Relaxed structures: P-31m Ta2N(10-10) on Ia-3 In2O3(100)

4 cells of Ta2N(10-10) on 1 of In2O3(100), with [1-210] along [001]; the film is strained by +3.1% and −3.9% in the plane and +0.2% along its normal. The learned potential PET-MAD placed the film on the substrate, for up to three pairs of terminations. DFT then relaxed up to 6 Å on each side of the interface, with the rest of the substrate held and the rest of the film rigid, and the same atoms of each slab alone.

The interface (64 In, 36 N, 96 O and 72 Ta atoms), relaxed in r2SCAN+rVV10:
268
Lattice="10.1503 0 0 0 10.1503 0 0 0 50.4" pbc="T T F"
O 9.063 6.175 7.646
In 9.81 7.582 8.855
In 8.007 5.124 9.064
In 4.911 7.549 9.173
O 1.586 8.314 9.298
In 2.464 0.05 9.387
O 6.762 7.004 9.407
O 3.758 1.6 9.751
O 6.848 0.972 9.946
O 9.254 3.575 9.861
O 8.887 9.05 9.943
O 3.711 6.112 9.952
O 6.502 4.15 10.135
O 4.015 9.008 10.253
O 1.096 1.173 10.396
O 9.12 6.37 10.525
In 7.719 2.528 10.972
In 5.231 0.528 11.087
In 2.558 7.486 11.2
In 7.685 7.775 11.249
In 2.567 2.405 11.318
In 5.186 5.231 11.286
In 10.044 4.728 11.397
In 10.078 9.917 11.371
O 3.969 3.799 12.189
O 1.167 6.225 12.208
O 6.163 8.992 12.168
O 9.011 1.278 12.26
O 6.661 6.248 12.505
O 1.588 8.976 12.453
O 3.58 1.018 12.568
O 6.303 1.668 12.628
O 1.238 3.496 12.561
O 8.538 3.937 12.631
O 3.912 6.586 12.653
O 8.939 8.676 12.785
In 7.537 0.091 13.431
In 2.576 5.068 13.44
In 5.429 7.638 13.737
In 4.767 2.494 13.788
In 9.784 2.545 13.786
In 0.34 7.61 13.769
In 7.593 5.089 14.104
In 2.547 10.12 14.094
O 1.201 1.568 14.867
O 6.276 3.507 14.867
O 8.949 6.643 14.867
O 3.874 8.582 14.867
O 8.582 1.111 14.957
O 3.507 3.964 14.957
O 1.568 6.186 14.957
O 6.643 9.04 14.957
O 3.964 1.201 15.324
O 9.04 3.874 15.324
O 6.186 6.276 15.324
O 1.111 8.949 15.324
In 0 0.34 16.294
In 2.538 2.538 16.294
In 7.613 2.538 16.294
In 5.075 4.735 16.294
In 0 5.415 16.294
In 2.538 7.613 16.294
In 7.613 7.613 16.294
In 5.075 9.81 16.294
O 6.186 1.201 17.263
O 1.111 3.874 17.263
O 3.964 6.276 17.263
O 9.04 8.949 17.263
O 1.568 1.111 17.63
O 6.643 3.964 17.63
O 8.582 6.186 17.63
O 3.507 9.04 17.63
O 8.949 1.568 17.72
O 3.874 3.507 17.72
O 1.201 6.643 17.72
O 6.276 8.582 17.72
In 7.613 0 18.491
In 2.538 5.075 18.491
In 0.34 2.538 18.831
In 5.415 2.538 18.831
In 4.735 7.613 18.831
In 9.81 7.613 18.831
In 2.538 0 19.171
In 7.613 5.075 19.171
O 3.874 1.568 19.942
O 8.949 3.507 19.942
O 6.276 6.643 19.942
O 1.201 8.582 19.942
O 6.643 1.111 20.032
O 1.568 3.964 20.032
O 3.507 6.186 20.032
O 8.582 9.04 20.032
O 1.111 1.201 20.399
O 6.186 3.874 20.399
O 9.04 6.276 20.399
O 3.964 8.949 20.399
In 5.075 0.34 21.369
In 2.538 2.538 21.369
In 7.613 2.538 21.369
In 0 4.735 21.369
In 5.075 5.415 21.369
In 2.538 7.613 21.369
In 7.613 7.613 21.369
In 0 9.81 21.369
O 9.04 1.201 22.338
O 3.964 3.874 22.338
O 1.111 6.276 22.338
O 6.186 8.949 22.338
O 3.507 1.111 22.705
O 8.582 3.964 22.705
O 6.643 6.186 22.705
O 1.568 9.04 22.705
O 6.276 1.568 22.795
O 1.201 3.507 22.795
O 3.874 6.643 22.795
O 8.949 8.582 22.795
In 2.531 5.083 23.592
In 7.611 10.133 23.578
In 0.344 7.591 23.839
In 4.745 2.535 23.91
In 9.826 2.529 23.91
In 5.423 7.643 23.856
In 2.506 0.035 24.195
In 7.632 5.062 24.18
O 8.931 6.606 24.8
O 3.811 8.623 24.859
O 1.156 1.492 25.148
O 6.278 3.581 25.101
O 1.515 6.208 25.14
O 6.639 8.997 25.127
O 8.618 1.099 25.156
O 3.554 3.963 25.181
O 6.273 6.342 25.424
O 3.931 1.191 25.469
O 9.047 3.84 25.507
O 1.05 8.928 25.498
In 5.114 4.95 26.322
In 7.778 7.522 26.335
In 2.53 7.699 26.291
In 2.529 2.464 26.41
In 7.628 2.539 26.38
In 10.068 0.202 26.489
In 4.982 9.69 26.471
In 10.008 5.522 26.557
O 6.246 1.224 27.127
O 3.843 6.441 27.146
O 1.336 3.998 27.174
O 8.678 9.075 27.37
In 2.877 5.013 28.229
O 0.353 1.061 28.347
O 5.033 4.319 28.35
O 3.07 2.265 28.499
O 7.915 2.862 28.581
In 7.167 9.79 28.559
In 5.182 2.198 28.775
In 10.081 3.145 28.822
O 6.688 6.412 28.962
O 1.477 6.367 29.075
O 1.724 8.982 29.134
O 2.507 4.295 30.086
Ta 0.692 0.13 30.206
Ta 5.706 5.293 30.286
Ta 2.334 7.609 30.397
Ta 2.467 2.339 30.484
Ta 7.513 2.374 30.473
N 4.003 6.352 30.533
Ta 7.443 7.381 30.505
N 9.135 1.208 30.632
N 9.128 6.322 30.593
N 3.996 1.095 30.681
Ta 0.69 5.237 30.655
Ta 5.715 0.117 30.773
N 6.585 3.812 31.842
N 1.5 8.875 31.926
Ta 4.933 2.525 32.037
Ta 9.966 2.499 32.025
Ta 3.21 4.977 31.963
Ta 4.873 7.565 32.031
N 6.606 8.773 31.994
Ta 8.326 10.029 32.002
N 1.47 3.711 32.093
Ta 8.25 5.063 32.05
Ta 9.99 7.601 32.053
Ta 3.18 10.067 32.136
Ta 5.724 5.002 33.501
Ta 0.658 10.076 33.545
N 4.061 1.233 33.614
N 9.114 1.211 33.561
Ta 2.356 2.504 33.576
Ta 7.456 2.54 33.552
Ta 0.636 4.979 33.608
N 4.028 6.28 33.554
N 9.123 6.306 33.606
Ta 2.346 7.581 33.55
Ta 7.419 7.577 33.561
Ta 5.736 10.045 33.596
N 1.501 1.21 35.083
N 6.591 1.225 35.064
Ta 4.913 2.523 35.088
Ta 9.963 2.502 35.099
Ta 3.195 4.987 35.072
Ta 8.248 4.99 35.097
N 1.509 6.292 35.083
N 6.569 6.282 35.073
Ta 4.882 7.571 35.088
Ta 9.972 7.59 35.095
Ta 3.19 10.075 35.119
Ta 8.272 10.069 35.083
Ta 2.363 2.473 36.632
Ta 7.438 2.473 36.632
N 4.044 3.75 36.629
N 9.119 3.75 36.629
Ta 0.645 5.03 36.629
Ta 5.72 5.03 36.629
Ta 2.363 7.548 36.632
Ta 7.438 7.548 36.632
N 4.044 8.825 36.629
N 9.119 8.825 36.629
Ta 0.645 10.105 36.629
Ta 5.72 10.105 36.629
Ta 3.202 4.995 38.145
Ta 8.277 4.995 38.145
Ta 3.202 10.07 38.145
Ta 8.277 10.07 38.145
N 1.506 1.212 38.17
N 6.581 1.212 38.17
Ta 4.884 2.507 38.15
Ta 9.959 2.507 38.15
N 1.506 6.287 38.17
N 6.581 6.287 38.17
Ta 4.884 7.583 38.15
Ta 9.959 7.583 38.15
N 4.043 1.213 39.665
N 9.118 1.213 39.665
Ta 2.335 2.513 39.691
Ta 7.411 2.513 39.691
Ta 0.676 4.991 39.692
Ta 5.751 4.991 39.692
N 4.043 6.288 39.665
N 9.118 6.288 39.665
Ta 2.335 7.588 39.691
Ta 7.411 7.588 39.691
Ta 0.676 10.066 39.692
Ta 5.751 10.066 39.692
Ta 4.906 2.493 41.2
Ta 9.981 2.493 41.2
Ta 3.184 5.015 41.2
Ta 8.259 5.015 41.2
Ta 4.906 7.568 41.2
Ta 9.981 7.568 41.2
Ta 3.184 10.091 41.2
Ta 8.259 10.091 41.2
N 1.51 3.752 41.281
N 6.585 3.752 41.281
N 1.51 8.827 41.281
N 6.585 8.827 41.281
Ta 0.617 0.12 42.604
Ta 5.692 0.12 42.604
Ta 2.397 2.301 42.602
Ta 7.472 2.301 42.602
Ta 0.617 5.196 42.604
Ta 5.692 5.196 42.604
Ta 2.397 7.377 42.602
Ta 7.472 7.377 42.602
N 4.046 1.214 42.751
N 9.121 1.214 42.751
N 4.046 6.289 42.751
N 9.121 6.289 42.751

The strained slab of P-31m Ta2N(10-10) alone (36 N and 72 Ta atoms), relaxed in r2SCAN+rVV10:
108
Lattice="10.1503 0 0 0 10.1503 0 0 0 25.6" pbc="T T F"
N 4.057 1.214 6.664
N 9.132 1.214 6.664
N 4.057 6.289 6.664
N 9.132 6.289 6.664
Ta 0.59 0.094 6.832
Ta 5.665 0.094 6.832
Ta 2.449 2.334 6.832
Ta 7.524 2.334 6.832
Ta 0.59 5.169 6.832
Ta 5.665 5.169 6.832
Ta 2.449 7.409 6.832
Ta 7.524 7.409 6.832
N 1.52 3.752 8.122
N 6.595 3.752 8.122
N 1.52 8.827 8.122
N 6.595 8.827 8.122
Ta 4.907 2.483 8.189
Ta 9.982 2.483 8.189
Ta 3.208 5.021 8.19
Ta 8.283 5.021 8.19
Ta 4.907 7.558 8.189
Ta 9.982 7.558 8.189
Ta 3.208 10.096 8.19
Ta 8.283 10.096 8.19
Ta 2.358 2.504 9.707
Ta 7.434 2.504 9.707
Ta 0.682 5 9.707
Ta 5.757 5.001 9.707
Ta 2.358 7.579 9.707
Ta 7.434 7.579 9.707
Ta 0.682 10.076 9.707
Ta 5.757 10.076 9.707
N 4.058 1.215 9.771
N 9.133 1.215 9.771
N 4.058 6.29 9.771
N 9.133 6.29 9.771
N 1.52 1.215 11.247
N 6.596 1.215 11.247
N 1.52 6.29 11.247
N 6.596 6.29 11.247
Ta 4.908 2.515 11.255
Ta 9.983 2.515 11.255
Ta 3.207 4.989 11.254
Ta 8.282 4.989 11.254
Ta 4.908 7.59 11.255
Ta 9.983 7.59 11.255
Ta 3.207 10.064 11.254
Ta 8.282 10.064 11.254
Ta 2.378 2.474 12.802
Ta 7.454 2.474 12.802
N 4.06 3.751 12.799
N 9.135 3.751 12.799
Ta 0.66 5.031 12.799
Ta 5.736 5.031 12.799
Ta 2.378 7.549 12.802
Ta 7.454 7.549 12.802
N 4.06 8.826 12.799
N 9.135 8.826 12.799
Ta 0.66 10.106 12.799
Ta 5.736 10.106 12.799
N 1.522 1.213 14.341
N 6.597 1.213 14.341
Ta 4.899 2.509 14.321
Ta 9.974 2.509 14.321
Ta 3.217 4.996 14.315
Ta 8.293 4.996 14.315
N 1.522 6.288 14.341
N 6.597 6.288 14.341
Ta 4.899 7.584 14.321
Ta 9.974 7.584 14.321
Ta 3.217 10.071 14.315
Ta 8.293 10.071 14.315
N 4.059 1.214 15.835
N 9.134 1.214 15.835
N 4.059 6.289 15.835
N 9.134 6.289 15.835
Ta 2.351 2.514 15.862
Ta 7.426 2.514 15.862
Ta 0.692 4.992 15.863
Ta 5.767 4.992 15.863
Ta 2.351 7.589 15.862
Ta 7.426 7.589 15.862
Ta 0.692 10.067 15.863
Ta 5.767 10.067 15.863
Ta 4.921 2.494 17.37
Ta 9.997 2.494 17.37
Ta 3.199 5.017 17.371
Ta 8.274 5.017 17.371
Ta 4.921 7.57 17.37
Ta 9.997 7.57 17.37
Ta 3.199 10.092 17.371
Ta 8.274 10.092 17.371
N 1.525 3.753 17.451
N 6.6 3.753 17.451
N 1.525 8.829 17.451
N 6.6 8.829 17.451
Ta 0.632 0.122 18.774
Ta 5.707 0.122 18.774
Ta 2.412 2.303 18.773
Ta 7.488 2.303 18.773
Ta 0.632 5.197 18.774
Ta 5.707 5.197 18.774
Ta 2.412 7.378 18.773
Ta 7.488 7.378 18.773
N 4.062 1.215 18.922
N 9.137 1.215 18.922
N 4.062 6.29 18.922
N 9.137 6.29 18.922

The interface (64 In, 36 N, 96 O and 72 Ta atoms), relaxed in r2SCAN+rVV10:
268
Lattice="10.1503 0 0 0 10.1503 0 0 0 50.4" pbc="T T F"
O 6.409 3.886 7.174
O 8.836 6.259 7.173
In 5.575 2.577 8.382
In 7.619 5.078 8.405
In 9.663 7.572 8.383
In 2.544 0 8.934
O 3.721 1.761 9.076
O 1.368 8.387 9.073
O 6.556 1.081 9.441
O 8.963 3.626 9.416
O 6.267 6.527 9.413
O 8.681 9.07 9.437
O 1.162 1.143 9.921
O 3.92 9.009 9.926
O 6.185 3.774 10.024
O 9.039 6.376 10.021
In 7.704 2.471 10.686
In 7.526 7.684 10.684
In 5.189 0.315 10.788
In 2.545 2.448 10.837
In 2.536 7.704 10.838
In 10.041 9.839 10.787
In 9.93 4.764 10.869
In 5.3 5.39 10.866
O 3.901 3.886 11.701
O 1.177 6.267 11.703
O 9.044 1.218 11.787
O 6.186 8.935 11.787
O 1.169 3.529 12.04
O 3.909 6.622 12.041
O 3.561 1.08 12.093
O 1.516 9.072 12.093
O 6.309 1.545 12.245
O 8.54 3.906 12.22
O 6.691 6.246 12.219
O 8.921 8.608 12.244
In 2.538 5.075 12.949
In 7.613 0.001 13.004
In 4.769 2.532 13.307
In 9.796 2.534 13.324
In 0.306 7.62 13.308
In 5.43 7.617 13.323
In 2.538 0 13.667
In 7.613 5.076 13.697
O 1.201 1.568 14.425
O 6.276 3.507 14.425
O 8.949 6.643 14.425
O 3.874 8.582 14.425
O 8.582 1.111 14.515
O 3.507 3.964 14.515
O 1.568 6.186 14.515
O 6.643 9.04 14.515
O 3.964 1.201 14.882
O 9.04 3.874 14.882
O 6.186 6.276 14.882
O 1.111 8.949 14.882
In 0 0.34 15.852
In 2.538 2.538 15.852
In 7.613 2.538 15.852
In 5.075 4.735 15.852
In 0 5.415 15.852
In 2.538 7.613 15.852
In 7.613 7.613 15.852
In 5.075 9.81 15.852
O 6.186 1.201 16.822
O 1.111 3.874 16.822
O 3.964 6.276 16.822
O 9.04 8.949 16.822
O 1.568 1.111 17.189
O 6.643 3.964 17.189
O 8.582 6.186 17.189
O 3.507 9.04 17.189
O 8.949 1.568 17.279
O 3.874 3.507 17.279
O 1.201 6.643 17.279
O 6.276 8.582 17.279
In 7.613 0 18.049
In 2.538 5.075 18.049
In 0.34 2.538 18.389
In 5.415 2.538 18.389
In 4.735 7.613 18.389
In 9.81 7.613 18.389
In 2.538 0 18.73
In 7.613 5.075 18.73
O 3.874 1.568 19.5
O 8.949 3.507 19.5
O 6.276 6.643 19.5
O 1.201 8.582 19.5
O 6.643 1.111 19.59
O 1.568 3.964 19.59
O 3.507 6.186 19.59
O 8.582 9.04 19.59
O 1.111 1.201 19.957
O 6.186 3.874 19.957
O 9.04 6.276 19.957
O 3.964 8.949 19.957
In 5.075 0.34 20.927
In 2.538 2.538 20.927
In 7.613 2.538 20.927
In 0 4.735 20.927
In 5.075 5.415 20.927
In 2.538 7.613 20.927
In 7.613 7.613 20.927
In 0 9.81 20.927
O 9.04 1.201 21.897
O 3.964 3.874 21.897
O 1.111 6.276 21.897
O 6.186 8.949 21.897
O 3.507 1.111 22.264
O 8.582 3.964 22.264
O 6.643 6.186 22.264
O 1.568 9.04 22.264
O 6.276 1.568 22.354
O 1.201 3.507 22.354
O 3.874 6.643 22.354
O 8.949 8.582 22.354
In 7.62 0.006 23.076
In 2.539 5.048 23.069
In 0.318 7.59 23.439
In 4.737 2.534 23.468
In 9.844 2.505 23.451
In 5.386 7.625 23.472
In 7.591 5.063 23.819
In 2.537 10.148 23.808
O 8.63 1.07 24.61
O 1.239 1.555 24.551
O 3.463 3.93 24.622
O 1.569 6.133 24.588
O 6.613 9.059 24.585
O 6.255 3.525 24.739
O 8.942 6.611 24.719
O 3.863 8.594 24.778
O 4.033 1.164 25.015
O 8.991 3.854 25.048
O 1.079 8.91 24.981
O 6.199 6.28 25.079
In 7.633 2.381 25.94
In 4.913 4.828 25.921
In 0.086 5.286 25.912
In 7.632 7.78 25.945
In 0.021 0.291 26.022
In 2.402 7.582 25.971
In 5.191 9.872 26.02
In 2.622 2.4 26.081
O 6.33 1.156 26.989
O 1.056 3.684 27.049
O 8.876 9.07 26.963
O 3.925 6.497 27.057
O 1.677 0.882 27.225
O 1.075 6.562 27.247
O 3.921 3.637 27.324
O 6.185 8.499 27.338
O 9.002 1.687 27.396
In 2.438 5.052 27.838
In 7.645 0.079 28.3
In 0.53 2.095 28.57
In 5.141 7.307 28.733
O 4.217 9.32 29.126
O 2.85 5.658 29.708
O 0.109 5.351 29.77
Ta 3.768 9.559 30.888
Ta 6.701 1.337 31.047
N 7.759 3.015 31.02
Ta 8.967 4.643 31.027
Ta 1.404 6.32 30.994
N 7.765 8.02 30.994
Ta 1.589 1.369 31.147
N 2.687 3.005 31.06
Ta 3.775 4.682 31.142
Ta 6.627 6.417 31.141
N 2.6 7.963 31.129
Ta 8.807 9.702 31.081
N 5.195 0.389 32.292
N 0.109 0.436 32.409
Ta 3.99 2.101 32.492
Ta 9.017 2.15 32.505
Ta 6.432 3.803 32.491
N 0.113 5.514 32.489
N 5.195 5.524 32.474
Ta 1.325 8.85 32.515
Ta 6.492 8.888 32.533
Ta 1.438 3.84 32.585
Ta 3.912 7.207 32.583
Ta 9.012 7.221 32.559
Ta 1.377 1.267 34.025
Ta 6.47 1.261 33.983
Ta 9.036 4.658 34.041
Ta 3.989 9.724 34.03
Ta 9.04 9.753 34.041
N 2.701 2.95 34.092
N 7.744 2.967 34.066
Ta 3.975 4.661 34.069
Ta 1.36 6.345 34.069
Ta 6.444 6.344 34.061
N 2.64 8.062 34.079
N 7.74 8.053 34.097
N 2.674 0.421 35.55
N 7.736 0.429 35.562
Ta 3.973 2.102 35.575
Ta 9.036 2.119 35.573
Ta 1.377 3.803 35.589
Ta 6.447 3.799 35.569
N 2.662 5.506 35.585
N 7.736 5.498 35.569
Ta 3.949 7.195 35.597
Ta 9.031 7.191 35.593
Ta 1.371 8.896 35.579
Ta 6.431 8.899 35.577
Ta 1.406 1.283 37.122
Ta 6.481 1.283 37.122
N 0.129 2.964 37.119
N 5.204 2.964 37.119
Ta 3.924 4.64 37.119
Ta 8.999 4.64 37.119
Ta 1.406 6.358 37.122
Ta 6.481 6.358 37.122
N 0.129 8.039 37.119
N 5.204 8.039 37.119
Ta 3.924 9.715 37.119
Ta 8.999 9.715 37.119
Ta 3.959 2.122 38.635
Ta 9.034 2.122 38.635
Ta 1.371 3.803 38.641
Ta 6.447 3.803 38.641
Ta 3.959 7.197 38.635
Ta 9.034 7.197 38.635
Ta 1.371 8.879 38.641
Ta 6.447 8.879 38.641
N 2.667 0.426 38.661
N 7.742 0.426 38.661
N 2.667 5.501 38.661
N 7.742 5.501 38.661
Ta 1.366 1.255 40.182
Ta 6.441 1.255 40.182
N 2.666 2.963 40.155
N 7.741 2.963 40.155
Ta 3.963 4.671 40.183
Ta 9.039 4.671 40.183
Ta 1.366 6.33 40.182
Ta 6.441 6.33 40.182
N 2.666 8.038 40.155
N 7.741 8.038 40.155
Ta 3.963 9.746 40.183
Ta 9.039 9.746 40.183
Ta 3.939 2.103 41.691
Ta 9.014 2.103 41.691
Ta 1.386 3.825 41.691
Ta 6.461 3.825 41.691
Ta 3.939 7.179 41.691
Ta 9.014 7.179 41.691
Ta 1.386 8.901 41.691
Ta 6.461 8.901 41.691
N 0.127 0.429 41.772
N 5.202 0.429 41.772
N 0.127 5.505 41.772
N 5.202 5.505 41.772
Ta 1.577 1.317 43.093
Ta 6.653 1.317 43.093
Ta 3.759 4.611 43.094
Ta 8.834 4.611 43.094
Ta 1.577 6.392 43.093
Ta 6.653 6.392 43.093
Ta 3.759 9.687 43.094
Ta 8.834 9.687 43.094
N 2.665 2.966 43.242
N 7.741 2.966 43.242
N 2.665 8.041 43.242
N 7.741 8.041 43.242
